Crystal record: Mg6WO8 (Fm-3m)

Mg6WO8 was modelled from Mg6SnO8 (Fm-3m; itself a constructed crystal) by replacing Sn by W.

We optimised the atoms and lattice with plane-wave r2SCAN in VASP, keeping the symmetry. For comparison we relaxed it with PBEsol (VASP) and the machine-learned potential MACE-MPA-0.

Computing times, on virtual CPUs of a shared Intel Xeon server
Method | k-points | One run
r2SCAN (VASP) | 6×6×6 | 2.9 min on 1 CPU
PBEsol (VASP) | 6×6×6 | 82 s on 1 CPU
r2SCAN-L (VASP) | 6×6×6 | 1.9 min on 2 CPUs
MACE-MPA-0 | n/a | under 1 s on 1 CPU
One run is the wall time to compute the 15-atom cell from scratch, at fixed geometry with those k-points, plus any analysis of its bands, orbitals and charges, which differs between methods.

The density of states is a broadened average over interpolated bands, and can be 20% or more from the value at the Fermi level itself.

Formation energy (eV/atom): r2SCAN gives −2.661, PBEsol gives −2.495
Volume per atom (Å³): r2SCAN gives 10.15, PBEsol gives 10.20, MACE-MPA-0 gives 10.70
Bulk modulus (GPa): r2SCAN gives 146, PBEsol gives 137, MACE-MPA-0 gives 129
Density of states within 0.4 eV of E_F (states/eV per atom): r2SCAN gives 0.48, PBEsol gives 0.47
Shear modulus (GPa): r2SCAN gives 97, PBEsol gives 94, MACE-MPA-0 gives 75
Debye temperature from elasticity (K): r2SCAN gives 672, PBEsol gives 660, MACE-MPA-0 gives 597
Highest phonon at Γ (cm⁻¹): PBEsol gives 655, MACE-MPA-0 gives 599

It has no band gap in r2SCAN, and the states at the Fermi level are mainly W d. The hybrid HSE06 in the program VASP has no result, as it failed a test of convergence.

At 0 K, PBEsol finds no imaginary vibration at the zone centre.

The crystal is cubic, Fm-3m (No. 225), with a = 8.475 Å. Its sites are O 8c (1/4, 1/4, 1/4), 24e (0, 0, 0.239); Mg 24d (0, 1/4, 1/4); W 4a (0, 0, 0).